Relaxed structures: amorphous Al50Si50 oxynitride with 6% N

A learned potential made each cell by melting and quenching, and DFT then relaxed it at 0 K.

A cell of the glass, with its volume free (Al19N3O60Si18), relaxed in r2SCAN+rVV10:
100
Lattice="10.5529 0 0 0 10.5529 0 0 0 10.5529" pbc="T T T"
Si 5.737 4.446 0.12
O 8.573 1.228 0.235
O 1.776 2.849 0.301
Si 4.384 7.022 0.293
O 10.174 5.349 0.746
O 5.625 6.022 0.782
O 1.53 10.432 0.795
O 5.865 0.244 0.88
O 5.989 3.224 1.096
Al 3.204 3.109 1.173
O 3.152 6.92 1.269
Al 7.405 7.116 1.439
O 8.789 3.453 1.582
O 3.76 1.494 1.65
Si 8.667 1.875 1.682
O 9.12 8.053 1.683
Al 5.581 1.678 1.843
Al 2.613 0.195 2.117
Si 9.348 4.863 2.072
O 6.399 8.327 2.154
O 8.051 5.786 2.297
O 1.081 8.195 2.382
O 3.644 9.316 2.511
O 7.314 1.494 2.591
O 9.897 1.56 2.701
O 3.225 3.955 2.658
Al 2.653 7.542 2.798
Si 10.158 8.263 2.933
Si 5.173 8.882 3.012
O 10.406 4.905 3.333
O 1.633 0.553 3.533
O 4.534 7.402 3.546
O 9.855 9.716 3.494
O 5.2 2.446 3.633
Si 0.055 0.567 3.732
Si 4.004 3.578 3.993
O 2.021 6.45 4.018
Al 6.915 2.337 4.078
O 7.627 3.885 4.134
O 5.682 9.925 4.107
O 9.917 7.229 4.268
Si 0.562 5.921 4.423
O 4.871 4.902 4.464
Si 5.076 6.458 4.754
O 6.759 6.395 4.941
O 10.059 0.733 5.335
O 3.134 3.153 5.264
Si 7.321 4.825 5.352
Al 6.786 10.223 5.403
N 8.238 9.143 5.606
N 7.251 1.479 5.662
Al 8.394 7.319 5.69
O 8.647 5.539 5.946
O 0.605 5.501 5.972
O 4.583 7.18 6.038
Si 9.657 9.852 6.204
O 0.45 9.037 6.439
Al 8.937 1.708 6.586
O 9.784 3.127 6.64
O 6.615 3.97 6.567
Al 3.542 3.2 6.931
Al 9.91 4.767 6.938
O 5.798 9.859 6.908
O 3.139 10.333 6.869
Si 6.498 2.356 7.02
N 4.879 1.934 7.226
Al 1.998 9.094 7.237
Si 4.521 0.289 7.494
O 2.556 7.46 7.533
O 8.055 7.461 7.497
O 9.204 0.181 7.553
O 3.937 4.851 7.561
Al 4.212 6.655 7.637
Al 6.731 8.59 7.833
O 7.593 1.898 8.161
O 2.373 3.06 8.336
O 5.821 7.152 8.336
O 9.265 5.452 8.515
Al 7.507 6.205 8.793
O 0.789 1.063 9.077
Al 3.058 4.651 9.081
Al 1.794 7.244 9.147
O 1.689 9.129 9.063
O 4.545 10.547 9.096
Al 8.398 0.495 9.219
O 1.487 5.42 9.184
O 10.448 3.57 9.339
O 7.029 9.743 9.264
Si 1.167 2.6 9.402
O 6.674 4.733 9.415
O 3.618 6.508 9.471
Si 10.443 5.242 9.707
O 0.124 7.144 9.74
O 9.811 9.719 9.928
Si 0.845 10.238 9.943
Si 5.59 9.925 10.165
O 7.9 7.217 10.251
O 4.091 4.079 10.402
Al 9.436 8.079 10.483
O 4.957 8.485 10.532

A cell of the glass, with its volume free (Al19N3O60Si18), relaxed in r2SCAN+rVV10:
100
Lattice="10.8494 0 0 0 10.8494 0 0 0 10.8494" pbc="T T T"
O 10.086 8.859 0.133
O 10.588 0.756 0.204
O 2.77 1.307 0.223
Si 3.642 2.685 0.264
O 0.797 6.817 0.324
O 5.252 2.617 0.406
O 5.475 7.792 0.351
O 6.11 5.084 0.455
Si 10.39 5.643 0.46
O 7.815 9.058 0.592
Al 9.219 10.394 0.558
Si 6.188 9.183 0.794
Al 1.348 0.571 0.91
O 0.143 4.255 0.887
Si 5.796 6.412 1.218
O 9.538 6.657 1.447
O 2.902 3.594 1.474
Al 10.725 8.156 1.658
O 1.15 9.737 1.761
Al 1.102 3.421 2.127
O 4.357 6.233 2.06
O 7.027 6.872 2.134
O 9.121 0.242 2.244
O 1.064 1.61 2.331
O 5.93 9.619 2.292
O 7.822 4.136 2.81
Al 3.467 4.794 2.836
O 3.409 8.682 2.794
O 1.016 7.608 3.046
O 9.427 8.473 2.981
Al 10.33 1.285 3.065
Al 8.518 6.864 3.069
Si 1.921 9.053 3.068
O 10.201 3.02 3.238
Al 6.33 3.404 3.287
O 1.661 4.674 3.254
O 4.86 4.126 3.525
Al 4.24 7.337 3.481
O 9.96 5.581 3.642
Al 8.858 9.979 3.622
Si 9.136 4.15 3.738
Si 5.931 9.511 3.922
O 6.33 1.862 3.992
Al 0.827 6.053 3.996
O 3.238 6.185 4.329
O 4.787 10.574 4.339
O 1.704 9.939 4.399
O 7.394 9.946 4.431
O 10.186 0.092 4.457
N 5.542 7.976 4.501
O 7.875 6.59 4.659
Si 5.192 1.161 4.917
O 3.839 1.998 5.176
O 8.605 3.821 5.206
Si 0.473 10.205 5.443
Si 6.617 7.109 5.494
O 1.096 6.232 5.751
Al 2.9 5.995 6.017
O 0.013 8.765 5.951
O 10.621 2.63 6.267
O 5.766 5.962 6.291
O 5.92 0.823 6.362
Al 3.545 2.831 6.639
Si 9.192 3.33 6.626
O 0.782 0.276 6.696
O 7.227 8.082 6.654
Al 0.836 7.582 6.877
O 8.028 2.29 7.142
O 5.356 3.137 7.138
N 3.348 4.604 7.078
O 2.852 7.437 7.144
Si 0.657 1.77 7.367
Si 6.472 1.948 7.354
O 2.175 2.24 7.516
O 9.341 4.548 7.64
Al 5.466 4.897 7.599
Si 6.811 8.464 8.136
O 5.163 8.362 8.302
O 7.153 10.025 8.366
Si 3.847 7.518 8.512
O 0.401 7.632 8.543
O 10.614 1.855 8.687
Si 3.046 4.759 8.745
O 6.696 4.573 8.829
O 6.251 1.541 8.919
O 4.297 5.948 8.886
Al 8.483 4.645 9.132
O 1.699 5.498 9.218
O 7.618 7.583 9.207
Si 6.829 0.183 9.573
O 3.425 3.539 9.697
Si 1.391 7.05 9.652
O 2.785 7.907 9.69
Al 9.522 1.898 10.036
O 9.422 5.961 10.025
O 8.29 0.515 10.231
N 8.402 3.28 10.341
Al 6.573 3.604 10.491
Al 8.715 7.709 10.542
O 5.787 10.395 10.628
